Relaxed structures from a DFT study of an O vacancy near the interface of amorphous Al2O3 on amorphous InGa3Zn2O8

They can include metastable forms and reference structures, such as a clean host or a free molecule. Learned potentials proposed many of the starting structures, and made any amorphous part.

A reaction's end (Al52Ga30H2In10O157Zn20, charge +2), relaxed in r2SCAN:
271
Lattice="11 0 0 0 11 0 0 0 25.3497" pbc="T T T"
O 7.913 9.39 0.155
O 0.285 9.914 0.347
Ga 8.281 3.757 0.432
In 2.545 4.01 0.477
O 5.546 7.263 0.468
Zn 3.548 0.748 0.698
Zn 7.612 0.322 0.77
Ga 5.596 5.377 0.895
Ga 3.474 7.474 0.916
O 3.74 5.573 1.036
O 1.554 7.546 1.024
Ga 9.578 9.067 0.983
O 5.955 3.265 1.249
O 8.944 5.376 1.204
In 10.986 6.151 1.222
O 2.966 2.368 1.666
O 3.274 10.134 1.685
O 8.907 2.706 1.795
Zn 10.886 2.833 1.817
O 0.348 0.94 1.88
Zn 1.41 10.147 1.994
O 8.976 10.54 2.146
O 6.296 0.373 2.196
O 0.827 4.44 2.291
O 9.873 7.753 2.327
Ga 6.079 2.11 2.647
O 6.009 5.612 2.735
O 3.97 7.875 2.717
Zn 8.293 6.398 2.794
O 7.254 8.037 3.021
Ga 10.19 0.361 3.305
Zn 8.705 3.662 3.429
Ga 5.628 7.357 3.384
Ga 3.844 9.858 3.414
Ga 2.84 2.051 3.466
In 7.275 10.03 3.505
O 0.342 9.837 3.649
O 4.654 2.563 3.837
O 0.959 6.715 3.814
Zn 4.822 4.612 3.868
O 2.807 0.341 4.042
O 7.232 2.466 4.043
Ga 10.721 8.059 3.96
Ga 1.294 4.823 4.066
Zn 2.798 7.156 4.244
O 9.986 1.934 4.335
O 8.694 5.277 4.354
O 5.405 9.759 4.375
O 1.77 2.974 4.581
O 3.136 5.244 4.604
O 8.73 10.723 4.883
O 2.952 8.922 4.996
O 5.162 7.245 5.176
Zn 1.613 10.352 5.152
Ga 8.304 1.541 5.294
Ga 5.532 2.474 5.544
O 5.896 4.303 5.589
O 10.018 7.998 5.627
O 0.536 4.731 5.811
Zn 10.667 2.976 5.94
Ga 4.596 8.87 5.984
O 6.648 1.117 6.129
In 7.783 5.042 6.27
Zn 4.77 5.859 6.393
O 8.728 2.909 6.546
In 2.442 3.856 6.533
Zn 10.749 6.343 6.603
O 4.074 2.455 6.706
In 9.133 9.58 6.692
O 0.541 10.305 6.692
O 4.525 10.467 6.983
O 7.095 9.169 7.172
O 0.949 2.478 7.448
Ga 6.304 10.804 7.437
O 9.201 5.768 7.519
O 1.335 7.078 7.465
O 6.291 6.027 7.635
O 3.619 5.106 7.732
Zn 1.479 0.596 7.787
O 4.204 8.068 7.785
Ga 0.85 8.76 7.788
O 8.846 0.269 8.057
Ga 4.442 1.942 8.428
In 8.029 2.231 8.516
O 10.111 8.891 8.499
O 6.123 1.199 8.708
Zn 2.885 6.721 8.694
Ga 3.849 9.811 8.67
In 6.184 7.835 8.762
O 3.145 0.768 8.888
Ga 5.45 4.848 8.945
O 2.017 9.575 8.896
O 7.131 4.031 9.084
Ga 0.374 2.758 9.229
Zn 8.793 5.134 9.277
O 9.651 3.235 9.534
O 4.504 3.318 9.642
O 5.521 9.746 9.563
O 0.257 0.886 9.702
O 1.63 3.984 9.799
Ga 9.607 10.918 9.757
O 4.857 6.323 9.949
Ga 9.498 7.923 9.937
O 7.773 7.344 9.987
Zn 1.925 0.077 10.377
O 10.052 6.248 10.406
O 8.225 0.997 10.547
Zn 6.312 0.254 10.561
O 2.103 6.968 10.59
Ga 3.092 3.369 10.805
O 9.806 9.488 11.002
In 0.773 5.436 11.153
O 3.035 9.82 11.291
O 2.462 1.782 11.516
In 9.152 2.575 11.659
Zn 7.881 6.3 11.73
Ga 4.469 6.368 11.755
Ga 2.218 8.316 11.873
O 5.34 1.038 12.045
O 0.01 3.533 11.967
O 3.54 4.691 12.029
O 8.232 4.446 12.146
O 6.112 6.873 12.419
Zn 3.704 0.18 12.5
O 10.313 1.093 12.836
Ga 1.092 1.577 12.795
Ga 9.877 9.107 12.848
O 3.516 7.479 12.948
O 8.54 7.817 12.979
O 0.668 8.351 12.997
O 0.651 5.658 13.277
Ga 6.196 1.865 13.403
O 1.998 0.081 13.469
Ga 6.774 8.225 13.529
O 8.042 2.112 13.63
O 5.993 3.674 13.673
Al 0.086 4.066 13.678
Zn 4.109 4.133 13.751
Al 7.836 4.077 13.827
O 6.582 10.017 13.761
O 1.31 2.861 14.065
Al 0.744 7.073 14.27
O 9.723 10.027 14.438
Ga 9.466 0.942 14.586
O 9.577 4.032 14.59
O 7.525 5.585 14.799
Al 3.775 7.494 14.769
O 4.228 5.7 15.004
O 5.532 1.345 15.108
O 5.789 7.602 15.083
O 3.413 9.291 15.078
Al 2.054 10.476 15.093
O 2.134 6.805 15.27
O 10.382 7.29 15.335
Al 6.503 10.828 15.292
O 3.322 3.428 15.499
Al 5.898 5.772 15.61
Al 8.821 6.491 15.69
Al 1.513 2.521 15.825
O 8.084 0.368 15.91
O 10.586 1.896 15.913
Al 2.592 5.139 15.887
Al 9.983 9.002 15.942
O 2.346 0.952 16.015
O 0.74 9.657 15.995
Al 4.832 2.692 16.142
O 0.9 4.288 16.116
O 8.294 8.197 16.068
Al 9.906 3.577 16.37
O 5.864 4.112 16.47
O 5.799 9.807 16.526
Al 6.619 8.187 16.714
Al 4.128 9.354 16.71
O 8.179 2.882 16.936
O 9.076 5.196 16.924
O 4.168 7.659 17.065
O 6.742 6.344 17.182
Al 7.39 4.427 17.334
Al 8.045 1.223 17.458
O 2.74 5.306 17.641
O 3.009 10.216 17.649
O 4.402 1.957 17.654
Al 1.255 9.635 17.706
O 1.646 2.525 17.784
Al 2.777 1.037 17.878
O 10.257 9.12 18.026
O 10.415 3.473 18.202
Al 1.277 4.335 18.228
Al 2.988 6.98 18.173
O 1.526 7.983 18.204
O 6.62 0.641 18.367
O 6.94 8.515 18.444
O 9.438 0.809 18.467
Al 0.016 1.787 18.481
O 0.991 0.182 18.554
O 0.254 5.772 18.556
Al 10.853 7.481 18.84
Al 9.596 5.082 18.86
Al 7.347 6.82 18.916
O 7.637 4.759 19.072
O 9.101 6.874 19.066
Al 5.21 1.583 19.202
Al 6.448 10.033 19.298
Al 9.524 10.232 19.304
O 3.464 0.97 19.666
O 4.823 9.296 19.671
O 3.525 6.782 19.841
O 1.931 4.178 20.076
O 6.091 6.414 20.133
O 0.514 1.854 20.212
O 6.071 2.89 20.181
O 8.005 10.072 20.197
Al 1.075 0.13 20.427
Al 6.367 4.683 20.537
O 5.696 0.425 20.65
O 9.978 4.752 20.599
O 0.246 7.663 20.577
O 2.243 9.744 20.62
Al 3.895 10.498 20.587
Al 4.985 7.776 20.683
O 10.523 10.312 20.721
Al 2.957 5.432 20.821
Al 1.257 3.009 21.241
Al 10.94 6.094 21.383
Al 6.679 1.733 21.459
O 4.439 4.64 21.502
Al 1.8 8.133 21.5
O 6.274 8.546 21.701
Al 7.63 9.556 21.847
O 8.412 2.187 21.945
Al 9.208 3.832 21.91
O 1.705 6.182 21.852
O 7.503 4.678 21.956
O 3.647 8.08 21.965
O 1.08 0.373 22.238
O 2.684 2.48 22.297
O 0.021 3.485 22.443
Al 10.702 10.172 22.53
Al 4.199 3.343 22.669
O 9.782 6.221 22.7
O 9.142 9.134 22.661
O 3.91 10.775 22.679
O 7.2 0.132 22.782
O 5.613 2.207 22.841
O 0.862 8.802 23.027
Al 2.461 0.869 23.084
H 4.827 6.147 23.139
Al 4.026 8.966 23.392
Al 8.535 1.214 23.46
Al 7.792 5.4 23.547
Al 5.534 0.171 23.558
Al 9.358 7.648 23.559
H 5.007 6.391 23.818
O 10.024 0.371 23.859
O 9.099 4.139 23.995
O 7.697 7.108 24.013
Al 10.89 3.881 24.136
O 5.551 9.434 24.136
O 4.149 3.55 24.419
O 2.04 0.748 24.745
O 2.974 8.472 24.67
O 7.646 1.916 24.845
O 6.71 4.591 24.792
Al 1.113 8.461 24.834
Al 5.767 2.718 24.85
O 0.944 5.019 24.918
Al 6.663 8.279 24.93
O 5.163 1.017 25.036
O 10.326 7.745 25.016
O 0.024 2.511 25.183
Al 0.306 0.747 25.273

A reaction's end (Al52Ga30H2In10O157Zn20, charge +2), relaxed in HSE06:
271
Lattice="11 0 0 0 11 0 0 0 25.3497" pbc="T T T"
O 7.883 9.401 0.187
Ga 8.388 3.966 0.253
O 0.253 9.918 0.279
In 2.531 3.954 0.399
O 5.539 7.234 0.453
Zn 7.604 0.357 0.727
Zn 3.542 0.728 0.734
Ga 3.504 7.447 0.898
Ga 9.568 9.094 0.932
Ga 5.53 5.32 0.971
O 3.682 5.554 1.003
O 8.947 5.545 1.071
O 1.547 7.709 1.095
In 0.002 6.213 1.238
O 5.792 3.289 1.264
O 9.018 2.88 1.587
O 2.966 2.373 1.678
Zn 10.976 2.891 1.682
O 0.344 1.004 1.751
O 3.263 10.143 1.752
Zn 1.426 9.695 1.895
O 8.985 10.573 2.123
O 6.302 0.404 2.187
O 0.774 4.508 2.315
O 9.884 7.811 2.307
Ga 6.051 2.136 2.644
Zn 8.284 6.425 2.747
O 3.969 7.849 2.697
O 5.978 5.637 2.762
O 7.249 8.056 2.995
Ga 10.279 0.404 3.16
Zn 8.754 3.646 3.315
Ga 5.624 7.403 3.4
Ga 2.839 2.067 3.473
Ga 3.846 9.913 3.459
In 7.294 10.049 3.467
O 0.369 9.856 3.587
O 0.938 6.759 3.824
O 7.301 2.48 3.935
O 4.658 2.586 3.861
Zn 4.81 4.638 3.91
Ga 10.695 8.099 3.962
O 2.878 0.395 4.138
Ga 1.274 4.852 4.069
Zn 2.796 7.165 4.208
O 9.994 1.896 4.265
O 8.681 5.262 4.272
O 5.429 9.7 4.349
O 1.76 2.996 4.575
O 3.109 5.259 4.611
O 8.658 10.708 4.918
O 2.958 8.929 4.975
Zn 1.608 10.359 5.117
Ga 8.292 1.539 5.22
O 5.156 7.228 5.184
Ga 5.462 2.481 5.577
O 5.901 4.285 5.606
O 10.002 8.037 5.624
O 0.511 4.736 5.798
Zn 10.675 2.953 5.89
Ga 4.585 8.846 5.981
O 6.615 1.148 6.071
In 7.797 5.007 6.191
Zn 4.779 5.864 6.439
O 8.728 2.879 6.496
In 2.409 3.881 6.528
Zn 10.735 6.361 6.594
O 4.032 2.47 6.738
In 9.103 9.595 6.697
O 0.581 10.315 6.692
O 4.518 10.448 6.965
O 7.083 9.191 7.21
O 0.938 2.497 7.446
Ga 6.287 10.828 7.369
O 9.171 5.739 7.457
O 1.295 7.099 7.486
O 3.574 5.112 7.725
O 6.295 6.006 7.665
Zn 1.484 0.623 7.778
O 4.205 8.056 7.777
Ga 0.84 8.789 7.8
O 8.859 0.283 8.062
Ga 4.432 1.942 8.446
In 8.038 2.226 8.491
O 10.094 8.903 8.493
O 6.118 1.187 8.674
Zn 2.85 6.716 8.694
Ga 3.851 9.801 8.656
In 6.169 7.835 8.772
O 3.145 0.753 8.883
O 2.034 9.544 8.921
Ga 5.474 4.844 8.98
O 7.133 3.997 9.104
Ga 0.365 2.751 9.229
Zn 8.786 5.132 9.228
O 9.644 3.223 9.523
O 4.487 3.321 9.647
O 5.478 9.722 9.598
O 0.259 0.881 9.693
O 1.61 3.967 9.835
Ga 9.604 10.928 9.761
Ga 9.48 7.926 9.927
O 4.861 6.31 9.968
O 7.764 7.33 9.979
Zn 1.931 0.066 10.375
O 10.05 6.248 10.36
O 8.221 0.999 10.548
Zn 6.296 0.248 10.552
O 2.1 6.933 10.624
Ga 3.081 3.364 10.825
O 9.79 9.482 10.998
In 0.734 5.426 11.154
O 2.982 9.812 11.35
O 2.45 1.776 11.539
In 9.13 2.576 11.658
Zn 7.85 6.298 11.741
Ga 4.449 6.358 11.767
Ga 2.203 8.288 11.898
O 10.974 3.531 11.97
O 3.564 4.668 12.046
O 5.342 1.013 12.072
O 8.221 4.44 12.17
O 6.087 6.877 12.433
Zn 3.692 0.16 12.53
O 10.308 1.105 12.844
Ga 1.09 1.568 12.825
Ga 9.861 9.087 12.842
O 3.498 7.456 12.975
O 8.511 7.824 12.974
O 0.643 8.321 13.006
O 0.625 5.635 13.274
Ga 6.199 1.841 13.426
O 1.986 0.09 13.524
Ga 6.752 8.219 13.545
O 8.041 2.098 13.638
O 6 3.647 13.706
Al 0.049 4.047 13.675
Zn 4.127 4.122 13.77
Al 7.829 4.065 13.848
O 6.567 10.005 13.805
O 1.284 2.866 14.088
Al 0.723 7.04 14.27
O 9.725 10.015 14.428
Ga 9.457 0.936 14.582
O 9.563 4.034 14.618
O 7.513 5.572 14.826
Al 3.75 7.471 14.799
O 4.221 5.686 15.028
O 5.531 1.335 15.133
O 5.782 7.591 15.105
O 3.377 9.273 15.092
Al 2.02 10.458 15.134
O 2.108 6.762 15.272
O 10.357 7.263 15.328
Al 6.495 10.82 15.329
O 3.316 3.404 15.508
Al 5.889 5.764 15.632
Al 8.806 6.467 15.728
Al 1.473 2.493 15.849
O 8.087 0.353 15.921
O 10.562 1.889 15.906
Al 2.586 5.103 15.89
Al 9.974 8.974 15.911
O 0.706 9.632 16.04
O 2.312 0.931 16.054
O 8.299 8.187 16.092
Al 4.822 2.679 16.167
O 0.893 4.259 16.168
Al 9.888 3.559 16.398
O 5.85 4.104 16.498
O 5.772 9.791 16.549
Al 6.619 8.182 16.722
Al 4.098 9.34 16.713
O 8.169 2.87 16.955
O 9.055 5.175 16.958
O 4.118 7.642 17.048
O 6.731 6.347 17.191
Al 7.379 4.411 17.353
Al 8.068 1.213 17.465
O 2.724 5.289 17.634
O 4.39 1.928 17.671
O 2.974 10.178 17.669
O 1.627 2.494 17.818
Al 1.205 9.597 17.762
Al 2.764 1.007 17.902
Al 2.939 6.958 18.146
O 10.279 9.088 18.121
O 10.397 3.45 18.23
Al 1.251 4.325 18.201
O 6.633 0.634 18.348
O 1.496 7.951 18.274
O 9.453 0.805 18.488
O 6.933 8.508 18.452
O 0.973 0.157 18.613
Al 0.02 1.787 18.551
O 0.224 5.732 18.587
Al 9.573 5.053 18.927
Al 7.339 6.805 18.918
Al 10.832 7.426 18.956
O 7.569 4.768 19.09
O 9.077 6.846 19.092
Al 5.217 1.555 19.212
Al 6.48 10.054 19.278
Al 9.57 10.237 19.326
O 3.481 0.925 19.677
O 4.884 9.292 19.73
O 3.535 6.771 19.798
O 1.969 4.208 20.033
O 6.07 6.438 20.142
O 6.067 2.863 20.169
O 8.033 10.073 20.183
O 0.55 1.849 20.272
Al 1.078 0.108 20.474
Al 6.264 4.664 20.509
O 5.747 0.402 20.634
Al 4.908 7.734 20.592
O 2.24 9.708 20.638
Al 3.898 10.471 20.621
O 9.875 4.721 20.662
O 0.242 7.483 20.694
Al 3.008 5.425 20.8
O 10.514 10.305 20.788
Al 1.389 3.015 21.206
O 4.465 4.566 21.413
Al 6.741 1.73 21.454
Al 0.12 5.806 21.522
Al 1.791 8.091 21.518
O 6.487 8.522 21.683
O 8.362 2.415 21.922
O 1.882 6.224 21.898
O 3.746 8.12 21.94
Al 7.804 9.721 21.879
O 7.267 4.841 22.042
Al 8.969 4.225 22.102
O 2.773 2.39 22.239
O 1.097 0.365 22.272
O 0.504 3.96 22.375
H 6.624 7.876 22.386
Al 4.238 3.293 22.623
Al 10.72 10.193 22.607
O 3.952 10.752 22.628
O 7.285 0.229 22.734
O 9.204 9.08 22.733
O 5.613 2.151 22.812
O 9.839 5.976 22.799
O 0.913 8.818 23.022
Al 2.519 0.822 23.071
H 5.222 6.347 23.161
Al 6.648 5.732 23.44
Al 4.017 8.986 23.402
Al 5.595 0.233 23.502
Al 8.693 1.665 23.519
Al 9.331 7.473 23.536
O 10.057 0.559 23.889
O 9.328 3.605 23.919
O 7.581 7.194 23.895
Al 0.108 3.955 24.053
O 5.587 9.445 24.055
O 4.173 3.553 24.363
O 2.141 0.544 24.714
O 2.982 8.406 24.655
O 6.699 4.607 24.829
Al 1.101 8.457 24.787
O 7.54 1.952 24.86
Al 5.752 2.683 24.892
O 5.127 0.99 25.008
O 0.953 5.17 24.976
O 10.326 7.728 24.969
Al 6.631 8.322 24.978
O 0.611 2.612 25.073
Al 0.436 0.774 25.253

A reaction's end (Al52Ga30H2In10O157Zn20, charge +2), relaxed in HSE06:
271
Lattice="11 0 0 0 11 0 0 0 25.3497" pbc="T T T"
O 7.914 9.392 0.151
O 0.283 9.917 0.346
Ga 8.286 3.786 0.43
In 2.581 4.02 0.448
O 5.539 7.285 0.415
Zn 3.535 0.764 0.682
Zn 7.596 0.311 0.757
Ga 5.606 5.417 0.855
Ga 3.485 7.485 0.881
O 3.754 5.588 0.981
O 1.564 7.521 0.981
Ga 9.577 9.068 0.979
O 5.961 3.259 1.237
O 8.961 5.398 1.192
In 10.992 6.153 1.205
O 2.948 2.391 1.655
O 3.262 10.165 1.694
O 8.906 2.738 1.786
Zn 10.89 2.851 1.781
O 0.332 0.953 1.864
Zn 1.401 10.194 1.992
O 8.975 10.539 2.147
O 6.308 0.379 2.202
O 0.8 4.462 2.3
O 9.889 7.764 2.322
Ga 6.093 2.116 2.638
O 5.999 5.635 2.695
O 3.983 7.891 2.677
Zn 8.304 6.41 2.789
O 7.257 8.047 3.014
Ga 10.181 0.381 3.29
Zn 8.701 3.656 3.439
Ga 5.63 7.374 3.364
Ga 3.848 9.883 3.407
Ga 2.85 2.07 3.46
In 7.28 10.032 3.498
O 0.333 9.864 3.649
O 4.664 2.574 3.82
O 0.958 6.74 3.822
Zn 4.835 4.627 3.851
O 2.814 0.364 4.039
O 7.23 2.463 4.044
Ga 10.723 8.083 3.957
Ga 1.298 4.843 4.059
Zn 2.809 7.168 4.189
O 9.974 1.929 4.342
O 8.664 5.281 4.35
O 5.411 9.751 4.355
O 1.788 2.996 4.575
O 3.14 5.261 4.567
O 8.701 10.723 4.895
O 2.963 8.931 4.961
Zn 1.619 10.349 5.139
O 5.157 7.244 5.152
Ga 8.293 1.54 5.299
Ga 5.524 2.486 5.534
O 5.894 4.31 5.578
O 10.018 8.03 5.622
O 0.54 4.741 5.797
Zn 10.648 3.002 5.953
Ga 4.592 8.864 5.961
O 6.633 1.133 6.129
In 7.77 5.043 6.258
Zn 4.767 5.867 6.392
O 8.714 2.905 6.549
In 2.436 3.859 6.515
Zn 10.745 6.359 6.593
O 4.074 2.469 6.702
In 9.123 9.586 6.7
O 0.582 10.313 6.707
O 4.527 10.455 6.964
O 7.101 9.184 7.194
Ga 6.294 10.811 7.422
O 0.944 2.511 7.459
O 9.193 5.753 7.49
O 1.303 7.099 7.496
O 6.282 6.022 7.638
O 3.592 5.111 7.708
Zn 1.466 0.631 7.791
O 4.211 8.062 7.76
Ga 0.847 8.785 7.817
O 8.856 0.281 8.061
Ga 4.438 1.944 8.418
In 8.028 2.231 8.524
O 10.101 8.91 8.508
Ga 3.851 9.802 8.642
O 6.117 1.195 8.703
Zn 2.864 6.717 8.689
In 6.174 7.835 8.758
O 3.146 0.762 8.865
O 2.04 9.546 8.932
Ga 5.452 4.85 8.952
O 7.125 4.024 9.078
Ga 0.371 2.766 9.244
Zn 8.797 5.134 9.253
O 9.646 3.231 9.54
O 4.481 3.324 9.623
O 5.501 9.739 9.558
O 0.266 0.887 9.692
O 1.614 3.986 9.838
Ga 9.612 10.929 9.76
Ga 9.478 7.935 9.939
O 4.856 6.32 9.951
O 7.762 7.339 9.976
Zn 1.953 0.078 10.374
O 10.042 6.261 10.397
O 8.233 1.008 10.549
Zn 6.301 0.257 10.558
O 2.105 6.943 10.622
Ga 3.088 3.373 10.816
O 9.787 9.492 11.009
In 0.741 5.442 11.164
O 3.01 9.814 11.34
O 2.455 1.784 11.526
In 9.148 2.579 11.672
Zn 7.864 6.302 11.742
Ga 4.46 6.365 11.757
Ga 2.214 8.298 11.895
O 10.986 3.547 11.977
O 3.58 4.674 12.037
O 5.353 1.024 12.07
O 8.219 4.439 12.162
O 6.097 6.885 12.424
Zn 3.715 0.158 12.527
Ga 1.107 1.571 12.824
O 10.325 1.111 12.854
Ga 9.87 9.095 12.855
O 3.51 7.462 12.968
O 8.523 7.824 12.982
O 0.655 8.335 13.006
O 0.638 5.652 13.284
Ga 6.208 1.85 13.427
O 2.013 0.094 13.509
Ga 6.762 8.221 13.544
O 8.05 2.102 13.636
O 6.005 3.654 13.709
Al 0.073 4.061 13.683
Zn 4.129 4.137 13.768
Al 7.837 4.069 13.843
O 6.569 10.008 13.792
O 1.306 2.871 14.079
Al 0.737 7.06 14.28
O 9.723 10.025 14.44
Ga 9.468 0.942 14.592
O 9.574 4.03 14.606
O 7.525 5.577 14.817
Al 3.767 7.479 14.791
O 4.23 5.694 15.029
O 5.536 1.337 15.127
O 5.792 7.592 15.102
O 3.411 9.279 15.093
Al 2.059 10.473 15.123
O 2.127 6.782 15.275
O 10.372 7.284 15.339
Al 6.501 10.819 15.319
O 3.326 3.423 15.51
Al 5.901 5.766 15.629
Al 8.814 6.487 15.711
Al 1.506 2.521 15.839
O 8.084 0.367 15.918
O 10.583 1.896 15.919
Al 2.595 5.126 15.905
Al 9.984 8.995 15.938
O 2.338 0.954 16.033
O 0.735 9.65 16.003
O 0.904 4.281 16.141
O 8.298 8.194 16.082
Al 4.834 2.689 16.156
Al 9.906 3.569 16.383
O 5.866 4.108 16.49
O 5.795 9.793 16.546
Al 6.625 8.178 16.726
Al 4.125 9.338 16.724
O 8.182 2.879 16.95
O 9.078 5.189 16.936
O 4.151 7.643 17.066
O 6.752 6.338 17.189
Al 7.395 4.422 17.342
Al 8.05 1.22 17.464
O 2.999 10.208 17.643
O 4.402 1.949 17.662
O 2.734 5.299 17.656
Al 1.246 9.627 17.713
O 1.644 2.519 17.797
Al 2.775 1.032 17.884
O 10.261 9.114 18.033
O 10.416 3.47 18.212
Al 1.266 4.33 18.229
Al 2.976 6.972 18.181
O 1.521 7.978 18.213
O 6.626 0.634 18.369
O 9.445 0.807 18.466
Al 0.021 1.783 18.488
O 6.933 8.498 18.456
O 0.99 0.174 18.56
O 0.25 5.769 18.563
Al 10.85 7.477 18.849
Al 9.595 5.082 18.865
Al 7.346 6.806 18.926
O 7.635 4.758 19.078
O 9.101 6.869 19.071
Al 5.215 1.568 19.202
Al 6.448 10.022 19.302
Al 9.533 10.233 19.3
O 3.47 0.958 19.664
O 4.818 9.29 19.663
O 3.522 6.779 19.848
O 1.921 4.18 20.083
O 6.085 6.399 20.135
O 0.52 1.844 20.216
O 6.081 2.875 20.181
O 8.012 10.072 20.184
Al 1.075 0.122 20.428
Al 6.363 4.671 20.541
O 5.699 0.409 20.643
O 9.977 4.752 20.602
O 0.25 7.653 20.583
O 2.243 9.738 20.625
Al 3.892 10.487 20.58
Al 4.983 7.77 20.674
O 10.525 10.305 20.718
Al 2.959 5.424 20.822
Al 1.254 3.007 21.239
Al 6.693 1.715 21.448
Al 10.949 6.083 21.381
O 4.433 4.609 21.484
Al 1.803 8.125 21.502
O 6.288 8.543 21.67
Al 7.636 9.559 21.833
O 8.414 2.192 21.943
Al 9.205 3.837 21.911
O 1.712 6.181 21.853
O 7.505 4.677 21.957
O 3.653 8.085 21.97
O 1.074 0.362 22.236
O 2.677 2.474 22.299
O 0.018 3.487 22.436
Al 10.699 10.165 22.524
Al 4.205 3.317 22.648
O 9.142 9.131 22.649
O 9.789 6.216 22.699
O 3.904 10.783 22.669
O 7.209 0.137 22.758
O 5.607 2.171 22.823
H 5.611 6.649 23.006
O 0.855 8.794 23.025
Al 2.451 0.864 23.076
H 5.13 6.125 23.227
Al 4.026 8.992 23.384
Al 5.535 0.199 23.528
Al 8.536 1.218 23.451
Al 7.806 5.412 23.54
Al 9.38 7.652 23.547
O 10.015 0.359 23.846
O 9.099 4.142 23.99
O 7.722 7.12 24.006
Al 10.886 3.869 24.127
O 5.566 9.453 24.097
O 4.18 3.561 24.392
O 2.025 0.761 24.734
O 2.977 8.512 24.666
O 7.637 1.909 24.831
O 6.729 4.611 24.798
Al 1.114 8.471 24.829
Al 5.78 2.708 24.853
O 0.952 4.977 24.924
Al 6.67 8.293 24.9
O 5.155 1.017 25.022
O 10.331 7.754 25.01
O 10.98 2.493 25.16
Al 0.291 0.743 25.255
